Relaxed structures: C2/c Pd5B2(100) on P6/mmm SrAg5(11-21)

2 cells of Pd5B2(100) on 1 of SrAg5(11-21), with [01-1] along [1-213]; the film is strained by −0.6% and −2.0% in the plane and +1.6% along its normal. The learned potential PET-MAD placed the film on the substrate, for up to three pairs of terminations. DFT then relaxed up to 6 Å on each side of the interface, with the rest of the substrate held and the rest of the film rigid, and the same atoms of each slab alone.

The interface (25 Ag, 16 B, 40 Pd and 5 Sr atoms), relaxed in r2SCAN+rVV10:
86
Lattice="7.2896 0 0 -0.6115 7.264 0 0 0 38.4" pbc="T T F"
Ag 0.46 6.276 7.386
Ag 3.197 0.409 8.291
Ag 0.651 1.592 8.28
Ag 6.536 4.04 8.29
Sr 2.824 4.104 8.316
Ag 5.145 6.479 8.281
Ag 5.384 1.748 9.447
Ag 2.873 1.853 10.688
Ag 0.322 3.024 10.68
Ag 5.075 4.246 10.689
Sr 0.039 6.669 10.673
Ag 3.69 6.688 10.682
Ag 2.531 4.372 11.871
Ag 1.419 2.046 13.07
Sr 5.064 2.046 13.07
Ag 0 4.468 13.07
Ag 4.758 5.678 13.07
Ag 2.226 6.889 13.07
Ag -0.34 7.011 14.211
Ag 2.616 1.049 15.399
Ag -0.01 2.375 15.443
Sr 2.322 4.759 15.391
Ag 4.467 7.098 15.539
Ag 5.794 4.661 15.579
Ag 4.74 2.251 16.877
Ag 1.968 2.69 17.471
Sr -0.191 7.233 17.456
Ag 3.035 7.176 18.046
Ag 6.828 3.553 18.125
Ag 4.335 4.731 18.133
Pd 1.808 4.817 19.318
Pd 5.847 1.134 19.462
Pd 3.402 2.325 19.566
Pd 6.488 5.864 19.685
Pd 0.796 2.524 20.549
Pd 2.054 0.008 20.551
Pd 3.997 6.143 20.622
Pd 5.441 3.601 20.714
B 3.323 4.112 20.777
B 0.044 0.542 20.891
B 3.968 0.861 21.025
B 0.071 4.463 21.035
Pd 1.825 4.753 22.126
Pd 5.745 1.089 22.19
Pd 3.357 2.495 22.246
Pd 6.738 6.128 22.291
Pd 1.062 1.263 23.081
Pd 6.817 3.525 23.1
Pd 4.414 4.89 23.099
Pd 2.817 7.148 23.086
B 2.788 1.463 24.353
B 6.759 1.789 24.357
B 6.133 5.089 24.36
B 2.816 5.426 24.366
Pd 4.703 2.297 24.662
Pd 2.125 3.471 24.66
Pd 0.76 5.922 24.684
Pd 5.461 7.101 24.678
Pd 1.079 1.207 25.832
Pd 6.861 3.536 25.829
Pd 4.418 4.839 25.832
Pd 2.911 7.168 25.829
Pd 5.856 1.281 27.117
Pd 3.244 2.402 27.118
Pd 1.905 4.913 27.117
Pd 6.583 6.034 27.118
B 1.18 2.934 27.223
B 5.15 3.292 27.227
B 4.519 6.566 27.223
B 1.2 6.924 27.227
Pd 1.068 1.13 28.531
Pd 6.943 3.554 28.527
Pd 4.407 4.762 28.531
Pd 2.993 7.186 28.527
Pd 4.741 2.22 29.679
Pd 2.211 3.431 29.681
Pd 0.791 5.852 29.679
Pd 5.551 7.063 29.681
B 0.721 0.296 30.538
B 4.399 0.334 30.537
B 4.06 3.928 30.538
B 0.449 3.966 30.537
Pd 2.546 1.09 31.023
Pd 7.099 2.081 31.022
Pd 5.885 4.722 31.023
Pd 3.148 5.713 31.022

The strained slab of C2/c Pd5B2(100) alone (16 B and 40 Pd atoms), relaxed in r2SCAN+rVV10:
56
Lattice="7.2896 0 0 -0.6115 7.264 0 0 0 25.6" pbc="T T F"
Pd 5.753 1.207 7.032
Pd 3.315 2.52 7.032
Pd 1.802 4.839 7.032
Pd 6.654 6.152 7.032
Pd 2.173 0.099 8.206
Pd 0.782 2.55 8.207
Pd 5.512 3.731 8.206
Pd 4.121 6.181 8.206
B 0.043 0.577 8.337
B 4.077 1 8.34
B 3.381 4.209 8.337
B 0.126 4.632 8.34
Pd 5.781 1.16 9.72
Pd 3.368 2.5 9.72
Pd 1.831 4.792 9.719
Pd 6.707 6.132 9.72
Pd 1.095 1.212 10.644
Pd 6.874 3.533 10.642
Pd 4.434 4.845 10.644
Pd 2.923 7.165 10.642
B 2.806 1.465 11.866
B 6.766 1.809 11.867
B 6.145 5.097 11.866
B 2.816 5.441 11.867
Pd 4.713 2.313 12.171
Pd 2.131 3.469 12.172
Pd 0.762 5.945 12.171
Pd 5.47 7.101 12.172
Pd 1.081 1.221 13.366
Pd 6.864 3.55 13.364
Pd 4.42 4.853 13.366
Pd 2.913 7.182 13.364
Pd 5.858 1.295 14.652
Pd 3.246 2.416 14.653
Pd 1.908 4.927 14.652
Pd 6.585 6.048 14.653
B 1.183 2.948 14.758
B 5.153 3.306 14.762
B 4.522 6.58 14.758
B 1.202 6.938 14.762
Pd 1.07 1.144 16.066
Pd 6.946 3.568 16.061
Pd 4.409 4.776 16.066
Pd 2.995 7.2 16.061
Pd 4.744 2.234 17.214
Pd 2.214 3.445 17.216
Pd 0.793 5.866 17.214
Pd 5.553 7.077 17.216
B 0.723 0.31 18.073
B 4.402 0.348 18.072
B 4.062 3.942 18.073
B 0.451 3.98 18.072
Pd 2.548 1.104 18.558
Pd 7.102 2.095 18.557
Pd 5.888 4.736 18.558
Pd 3.151 5.727 18.557

The interface (25 Ag, 16 B, 40 Pd and 5 Sr atoms), relaxed in r2SCAN+rVV10:
86
Lattice="7.2896 0 0 -0.6115 7.264 0 0 0 38.4" pbc="T T F"
Ag 2.122 1.526 7.549
Ag 0.762 3.921 7.497
Ag 5.332 5.024 7.549
Ag 2.831 6.175 7.497
Sr 5.647 1.509 7.596
Ag 0.314 6.411 8.664
Ag 3.176 0.422 9.879
Ag 0.634 1.624 9.922
Sr 2.864 4.07 9.916
Ag 6.523 4.063 9.879
Ag 5.114 6.496 9.923
Ag 5.368 1.765 11.088
Ag 2.838 1.859 12.292
Ag 0.306 3.07 12.292
Ag 5.064 4.28 12.292
Sr 0 6.702 12.292
Ag 3.645 6.702 12.292
Ag 2.531 4.382 13.484
Ag 1.393 2.036 14.654
Ag 0.026 4.477 14.707
Ag 4.76 5.75 14.673
Ag 2.207 6.849 14.714
Sr 4.971 2.095 14.751
Ag -0.322 7.011 15.873
Ag 2.528 1.096 17.021
Ag -0.098 2.245 17.015
Ag 5.796 4.693 17.003
Ag 4.538 7.122 17.235
Sr 2.005 4.752 17.55
Ag 4.637 2.444 18.178
Pd 1.034 1.353 19.334
Pd 6.875 3.746 19.341
Pd 3.523 0.1 19.388
Pd 4.428 5.018 19.372
Pd 5.822 1.464 20.549
Pd 3.182 2.63 20.541
Pd 6.579 6.269 20.507
Pd 1.859 5.11 20.6
B 1.105 3.095 20.688
B 1.19 7.158 20.733
B 5.096 3.485 20.824
B 4.479 6.756 20.774
Pd 6.835 3.717 22.044
Pd 3.488 0.086 22.083
Pd 1.07 1.411 22.055
Pd 4.399 5.05 22.075
Pd 6.088 0.135 22.984
Pd 4.578 2.458 22.984
Pd 2.136 3.755 23.001
Pd 0.607 6.078 22.991
B 0.516 0.372 24.232
B 4.477 0.718 24.232
B 3.844 3.996 24.248
B 0.525 4.351 24.235
Pd 2.414 1.219 24.529
Pd -0.164 2.381 24.521
Pd 5.751 4.845 24.53
Pd 3.18 6.014 24.535
Pd 6.076 0.126 25.716
Pd 4.569 2.454 25.713
Pd 2.126 3.758 25.716
Pd 0.619 6.086 25.713
Pd 3.564 0.199 27.002
Pd 0.952 1.321 27.002
Pd 6.903 3.831 27.002
Pd 4.291 4.952 27.002
B 6.178 1.853 27.108
B 2.858 2.211 27.111
B 2.227 5.485 27.108
B 6.197 5.843 27.111
Pd 6.065 0.048 28.415
Pd 4.651 2.472 28.411
Pd 2.115 3.68 28.415
Pd 0.701 6.104 28.411
Pd 2.45 1.138 29.563
Pd -0.08 2.35 29.566
Pd 5.788 4.77 29.563
Pd 3.259 5.982 29.566
B 1.768 2.847 30.423
B 5.447 2.885 30.422
B 1.496 6.517 30.422
B 5.107 6.479 30.423
Pd 0.254 0.009 30.908
Pd 4.807 1 30.907
Pd 3.593 3.641 30.908
Pd 0.857 4.631 30.907

The interface (25 Ag, 16 B, 40 Pd and 5 Sr atoms), relaxed in r2SCAN+rVV10:
86
Lattice="7.2896 0 0 -0.6115 7.264 0 0 0 38.4" pbc="T T F"
Ag 2.122 1.526 7.449
Ag 0.762 3.921 7.397
Ag 5.332 5.024 7.449
Ag 2.831 6.175 7.397
Sr 5.647 1.509 7.496
Ag 0.314 6.411 8.564
Ag 3.176 0.422 9.779
Ag 0.634 1.624 9.822
Sr 2.864 4.07 9.816
Ag 6.523 4.063 9.78
Ag 5.114 6.496 9.823
Ag 5.368 1.765 10.988
Ag 2.838 1.859 12.192
Ag 0.306 3.07 12.192
Ag 5.064 4.28 12.192
Sr 0 6.702 12.192
Ag 3.645 6.702 12.192
Ag 2.529 4.376 13.387
Ag 1.377 2.027 14.553
Ag 0.03 4.474 14.616
Ag 4.76 5.752 14.557
Ag 2.196 6.835 14.622
Sr 4.953 2.101 14.655
Ag -0.34 7.002 15.779
Ag 2.505 1.103 16.917
Ag -0.129 2.239 16.914
Ag 5.745 4.659 16.881
Ag 4.49 7.11 17.098
Sr 1.968 4.741 17.512
Ag 4.611 2.416 18.161
Pd 1.006 1.359 19.235
Pd 6.842 3.745 19.24
Pd 3.495 0.098 19.272
Pd 4.433 5.059 19.251
B 1.129 3.104 20.473
Pd 5.804 1.477 20.641
Pd 3.193 2.643 20.597
B 5.108 3.514 20.611
Pd 1.83 5.11 20.64
Pd 6.564 6.279 20.606
B 4.481 6.772 20.564
B 1.177 7.144 20.552
Pd 1.04 1.44 21.939
Pd 6.835 3.772 21.936
Pd 4.371 5.068 21.944
Pd 3.479 0.13 21.951
Pd 6.049 0.048 23.131
Pd 4.682 2.524 23.119
Pd 2.096 3.678 23.144
Pd 0.722 6.157 23.14
B 2.778 1.669 23.416
B 6.745 2.017 23.414
B 6.108 5.296 23.411
B 2.781 5.648 23.423
Pd 3.494 0.125 24.652
Pd 1.053 1.437 24.653
Pd 6.833 3.757 24.652
Pd 4.392 5.069 24.653
Pd 5.744 1.407 25.63
Pd 3.303 2.715 25.631
Pd 1.794 5.039 25.63
Pd 6.642 6.347 25.631
B 0.047 0.829 26.866
B 4.011 1.175 26.862
B 3.386 4.461 26.866
B 0.06 4.807 26.862
Pd 0.74 2.791 27.148
Pd 4.079 6.423 27.148
Pd 2.114 0.319 27.15
Pd 5.453 3.951 27.15
Pd 5.725 1.409 28.335
Pd 3.294 2.729 28.337
Pd 1.775 5.041 28.335
Pd 6.633 6.361 28.337
Pd 3.546 0.182 29.713
Pd 0.994 1.372 29.709
Pd 6.885 3.814 29.713
Pd 4.333 5.003 29.709
B 4.95 2.946 29.791
B 1.696 3.37 29.789
B 1 6.578 29.791
B 5.035 7.002 29.789
Pd 5.776 1.455 31.014
Pd 3.248 2.672 31.015
Pd 1.825 5.087 31.014
Pd 6.587 6.304 31.015

The strained slab of C2/c Pd5B2(100) alone (16 B and 40 Pd atoms), relaxed in r2SCAN+rVV10:
56
Lattice="7.2896 0 0 -0.6115 7.264 0 0 0 25.6" pbc="T T F"
Pd 3.486 0.162 6.945
Pd 0.979 1.399 6.945
Pd 6.825 3.794 6.945
Pd 4.318 5.032 6.945
B 1.116 3.119 8.173
B 5.124 3.514 8.174
B 4.455 6.751 8.173
B 1.173 7.146 8.174
Pd 5.774 1.468 8.269
Pd 3.209 2.643 8.268
Pd 1.823 5.1 8.269
Pd 6.548 6.275 8.268
Pd 3.477 0.093 9.613
Pd 1.048 1.416 9.613
Pd 6.816 3.725 9.613
Pd 4.387 5.048 9.613
Pd 6.056 0.043 10.782
Pd 4.653 2.483 10.782
Pd 2.105 3.675 10.782
Pd 0.703 6.115 10.782
B 2.745 1.644 11.062
B 6.731 2.015 11.063
B 6.084 5.276 11.062
B 2.78 5.647 11.063
Pd 3.467 0.115 12.31
Pd 1.027 1.427 12.311
Pd 6.806 3.747 12.31
Pd 4.366 5.059 12.311
Pd 5.718 1.396 13.288
Pd 3.277 2.705 13.289
Pd 1.767 5.028 13.288
Pd 6.616 6.337 13.289
B 0.02 0.819 14.524
B 3.985 1.165 14.52
B 3.359 4.451 14.524
B 0.034 4.797 14.52
Pd 2.087 0.308 14.808
Pd 0.713 2.781 14.806
Pd 5.426 3.94 14.808
Pd 4.052 6.413 14.806
Pd 5.699 1.398 15.993
Pd 3.268 2.719 15.995
Pd 1.748 5.03 15.993
Pd 6.607 6.351 15.995
Pd 3.52 0.172 17.371
Pd 0.967 1.361 17.367
B 4.924 2.936 17.449
B 1.669 3.36 17.447
Pd 6.859 3.804 17.371
Pd 4.306 4.993 17.367
B 0.973 6.568 17.449
B 5.008 6.992 17.447
Pd 5.749 1.445 18.672
Pd 3.222 2.662 18.673
Pd 1.799 5.077 18.672
Pd 6.561 6.294 18.673
